Relaxed crystal structures

La2SeS (R-3m), relaxed in r2SCAN:
{"group": "R-3m", "cell": {"a": 4.23, "c": 20.919}, "sites": [["La", "6c", 0, 0, 0.2565], ["S", "3a", 0, 0, 0], ["Se", "3b", 0, 0, 0.5]]}

La5Se7 (C2/m), relaxed in r2SCAN:
{"group": "C2/m", "cell": {"a": 14.238, "b": 4.205, "c": 12.633, "beta": 105.16}, "sites": [["La", "2a", 0, 0, 0], ["La", "4i", 0.3011, 0, 0.1889], ["La", "4i", 0.1125, 0, 0.4215], ["Se", "2d", 0, 0.5, 0.5], ["Se", "4i", 0.9565, 0, 0.2152], ["Se", "4i", 0.3407, 0, 0.9495], ["Se", "4i", 0.2606, 0, 0.6488]]}

La17Se24 (I-4), relaxed in r2SCAN:
{"group": "I-4", "cell": {"a": 9.113, "c": 27.267}, "sites": [["La", "4e", 0, 0, 0.3349], ["La", "2c", 0, 0.5, 0.25], ["La", "4f", 0, 0.5, 0.5828], ["La", "8g", 0.3668, 0.7572, 0.9602], ["La", "8g", 0.3707, 0.7503, 0.2904], ["La", "8g", 0.3778, 0.7437, 0.6203], ["Se", "8g", 0.0772, 0.8185, 0.896], ["Se", "8g", 0.0748, 0.8237, 0.2322], ["Se", "8g", 0.0734, 0.8261, 0.5665], ["Se", "8g", 0.3292, 0.079, 0.985], ["Se", "8g", 0.323, 0.0721, 0.3167], ["Se", "8g", 0.3244, 0.0684, 0.649]]}

La17Se24 (P1), relaxed in r2SCAN:
{"group": "P1", "cell": {"a": 12.869, "b": 12.904, "c": 7.896, "alpha": 89.98, "beta": 90.35, "gamma": 120.08}, "sites": [["La", "1a", 0.8333, 0.2917, 0.0833], ["La", "1a", 0.5037, 0.6278, 0.7436], ["La", "1a", 0.8347, 0.5424, 0.5819], ["La", "1a", 0.5025, 0.8768, 0.2454], ["La", "1a", 0.1669, 0.2091, 0.9173], ["La", "1a", 0.0482, 0.2031, 0.4111], ["La", "1a", 0.7085, 0.5388, 0.0772], ["La", "1a", 0.3674, 0.8767, 0.7418], ["La", "1a", 0.4492, 0.2825, 0.5785], ["La", "1a", 0.1227, 0.6353, 0.2593], ["La", "1a", 0.7936, 0.9623, 0.9127], ["La", "1a", 0.8082, 0.8408, 0.4153], ["La", "1a", 0.4509, 0.1578, 0.0967], ["La", "1a", 0.1238, 0.5003, 0.7515], ["La", "1a", 0.7137, 0.1717, 0.5791], ["La", "1a", 0.3758, 0.501, 0.244], ["La", "1a", 0.0508, 0.8442, 0.9177], ["Se", "1a", -0.0026, 0.0026, 0.1418], ["Se", "1a", 0.0009, 0.005, 0.6587], ["Se", "1a", 0.6644, 0.3321, 0.812], ["Se", "1a", 0.6673, 0.335, 0.3123], ["Se", "1a", 0.3347, 0.6685, 0.4758], ["Se", "1a", 0.3388, 0.6684, 0.9714], ["Se", "1a", 0.1108, 0.7261, 0.6222], ["Se", "1a", 0.7861, 0.0704, 0.283], ["Se", "1a", 0.4525, 0.4058, 0.944], ["Se", "1a", 0.2652, 0.385, 0.6161], ["Se", "1a", 0.9254, 0.7093, 0.2777], ["Se", "1a", 0.5994, 0.0493, 0.9439], ["Se", "1a", 0.6226, 0.8827, 0.6093], ["Se", "1a", 0.2857, 0.2253, 0.2753], ["Se", "1a", 0.9504, 0.5468, 0.9537], ["Se", "1a", 0.2728, 0.8813, 0.1101], ["Se", "1a", 0.9338, 0.2203, 0.7862], ["Se", "1a", 0.5959, 0.5455, 0.4494], ["Se", "1a", 0.6228, 0.7373, 0.1178], ["Se", "1a", 0.2878, 0.0725, 0.795], ["Se", "1a", 0.9515, 0.4007, 0.4486], ["Se", "1a", 0.1181, 0.3874, 0.119], ["Se", "1a", 0.7874, 0.7167, 0.7824], ["Se", "1a", 0.4601, 0.0514, 0.4512]]}

La23Se32 (P1), relaxed in r2SCAN:
{"group": "P1", "cell": {"a": 15.066, "b": 12.898, "c": 7.895, "alpha": 89.99, "beta": 80.23, "gamma": 89.98}, "sites": [["La", "1a", 0.375, 0.375, 0.625], ["La", "1a", 0.6247, 0.8739, 0.8774], ["La", "1a", 0.8738, 0.3746, 0.1333], ["La", "1a", 0.1232, 0.1249, 0.8815], ["La", "1a", 0.3743, 0.6257, 0.1244], ["La", "1a", 0.6243, 0.1234, 0.3795], ["La", "1a", 0.8751, 0.6246, 0.6305], ["La", "1a", 0.034, 0.1786, 0.406], ["La", "1a", 0.2748, 0.6924, 0.655], ["La", "1a", 0.5316, 0.1844, 0.9067], ["La", "1a", 0.7814, 0.6831, 0.1571], ["La", "1a", 0.0364, 0.8179, 0.9113], ["La", "1a", 0.2804, 0.3117, 0.157], ["La", "1a", 0.5345, 0.8141, 0.406], ["La", "1a", 0.7823, 0.3153, 0.6573], ["La", "1a", 0.0912, 0.5733, 0.2342], ["La", "1a", 0.3365, 0.057, 0.4714], ["La", "1a", 0.5936, 0.5612, 0.7218], ["La", "1a", 0.8431, 0.065, 0.972], ["La", "1a", 0.0913, 0.4377, 0.7269], ["La", "1a", 0.3377, 0.9325, 0.9884], ["La", "1a", 0.5947, 0.4372, 0.2198], ["La", "1a", 0.8531, 0.9357, 0.4718], ["Se", "1a", -0.0039, 0.0035, 0.1489], ["Se", "1a", 0.2495, 0.5, 0.398], ["Se", "1a", 0.4977, -0.001, 0.6514], ["Se", "1a", 0.7497, 0.4991, 0.9047], ["Se", "1a", -0.0012, 0.0041, 0.6648], ["Se", "1a", 0.2514, 0.499, 0.8938], ["Se", "1a", 0.501, 0.0001, 0.1498], ["Se", "1a", 0.7491, 0.4995, 0.4057], ["Se", "1a", 0.0826, 0.6705, 0.6004], ["Se", "1a", 0.3396, 0.1785, 0.8369], ["Se", "1a", 0.5869, 0.6751, 0.0894], ["Se", "1a", 0.8373, 0.1763, 0.3458], ["Se", "1a", 0.0876, 0.3269, 0.095], ["Se", "1a", 0.3444, 0.8212, 0.3411], ["Se", "1a", 0.5873, 0.3228, 0.591], ["Se", "1a", 0.839, 0.8231, 0.8443], ["Se", "1a", 0.1976, 0.2509, 0.5561], ["Se", "1a", 0.4482, 0.7497, 0.8002], ["Se", "1a", 0.6982, 0.249, 0.0542], ["Se", "1a", 0.9435, 0.7465, 0.3032], ["Se", "1a", 0.2032, 0.7454, 0.0476], ["Se", "1a", 0.4472, 0.2466, 0.3047], ["Se", "1a", 0.699, 0.7486, 0.5565], ["Se", "1a", 0.9475, 0.2533, 0.8089], ["Se", "1a", 0.2129, 0.0813, 0.2098], ["Se", "1a", 0.4637, 0.5722, 0.4647], ["Se", "1a", 0.7133, 0.0714, 0.7124], ["Se", "1a", 0.9622, 0.5713, 0.9721], ["Se", "1a", 0.2147, 0.9286, 0.7287], ["Se", "1a", 0.463, 0.4244, 0.9665], ["Se", "1a", 0.7149, 0.9256, 0.2184], ["Se", "1a", 0.9629, 0.4242, 0.4665]]}

La7Se10 (Cc), relaxed in r2SCAN:
{"group": "Cc", "cell": {"a": 37.616, "b": 12.912, "c": 7.897, "beta": 98.63}, "sites": [["La", "4a", 0.15, 0.3745, 0.85], ["La", "4a", 0.2491, 0.8747, 0.2575], ["La", "4a", 0.3502, 0.3764, 0.6619], ["La", "4a", 0.4508, 0.8752, 0.0701], ["La", "4a", 0.0166, 0.1701, 0.4356], ["La", "4a", 0.1098, 0.6925, 0.8215], ["La", "4a", 0.2134, 0.1849, 0.2302], ["La", "4a", 0.3138, 0.6812, 0.63], ["La", "4a", 0.4124, 0.1857, 0.0351], ["La", "4a", 0.0363, 0.5715, 0.2971], ["La", "4a", 0.1319, 0.0626, 0.6913], ["La", "4a", 0.2386, 0.5615, 0.0819], ["La", "4a", 0.3365, 0.0641, 0.4861], ["La", "4a", 0.4412, 0.5656, 0.8913], ["Se", "4a", -0.0024, -0.0032, 0.1651], ["Se", "4a", 0.101, 0.502, 0.5467], ["Se", "4a", 0.1997, -0.0009, 0.9514], ["Se", "4a", 0.3006, 0.4991, 0.3612], ["Se", "4a", 0.3991, 0.0003, 0.7596], ["Se", "4a", 0.0333, 0.6644, 0.6621], ["Se", "4a", 0.1386, 0.1813, 0.0483], ["Se", "4a", 0.2359, 0.6761, 0.4479], ["Se", "4a", 0.3344, 0.1756, 0.8521], ["Se", "4a", 0.4361, 0.6779, 0.2581], ["Se", "4a", 0.0809, 0.2562, 0.674], ["Se", "4a", 0.1794, 0.7508, 0.0735], ["Se", "4a", 0.2798, 0.251, 0.48], ["Se", "4a", 0.3787, 0.7504, 0.8833], ["Se", "4a", 0.4763, 0.2415, 0.2843], ["Se", "4a", 0.0868, 0.0794, 0.3549], ["Se", "4a", 0.1864, 0.5721, 0.748], ["Se", "4a", 0.2849, 0.0732, 0.1491], ["Se", "4a", 0.3863, 0.573, 0.5512], ["Se", "4a", 0.4842, 0.0728, 0.9581]]}

La7Se10 (I-4), relaxed in r2SCAN:
{"group": "I-4", "cell": {"a": 20.43, "c": 9.079}, "sites": [["La", "8g", 0.4005, 0.7995, 0.0069], ["La", "8g", 0.0977, 0.2017, 0.7443], ["La", "8g", 0.0953, 0.8298, 0.8816], ["La", "8g", 0.5011, 0.6218, 0.8575], ["La", "8g", 0.9033, 0.4265, 0.8932], ["La", "8g", 0.2977, 0.2239, 0.8673], ["La", "8g", 0.6947, 0.0273, 0.8758], ["Se", "8g", 0.9941, 0.9112, 0.6829], ["Se", "8g", 0.3933, 0.7102, 0.7043], ["Se", "8g", 0.7939, 0.5164, 0.6968], ["Se", "8g", 0.1927, 0.3158, 0.6895], ["Se", "8g", 0.5971, 0.1206, 0.7088], ["Se", "8g", 0.1508, 0.9632, 0.958], ["Se", "8g", 0.543, 0.7643, 0.945], ["Se", "8g", 0.9419, 0.5676, 0.9333], ["Se", "8g", 0.3434, 0.3616, 0.9389], ["Se", "8g", 0.7433, 0.1665, 0.9554]]}

La7Se10 (P-1), relaxed in r2SCAN:
{"group": "P-1", "cell": {"a": 7.418, "b": 7.656, "c": 12.362, "alpha": 115.13, "beta": 65.53, "gamma": 99.8}, "sites": [["La", "2i", 0.4123, 0.8104, 0.0938], ["La", "2i", 0.8019, 0.5867, 0.1978], ["La", "2i", 0.6254, 0.2087, 0.3925], ["La", "1b", 0, 0, 0.5], ["Se", "2i", -0.0019, -0.0244, 0.2541], ["Se", "2i", 0.41, 0.8188, 0.3511], ["Se", "2i", 0.7813, 0.614, 0.4517], ["Se", "2i", 0.6073, 0.1975, 0.149], ["Se", "2i", 0.2141, 0.4252, 0.0431]]}
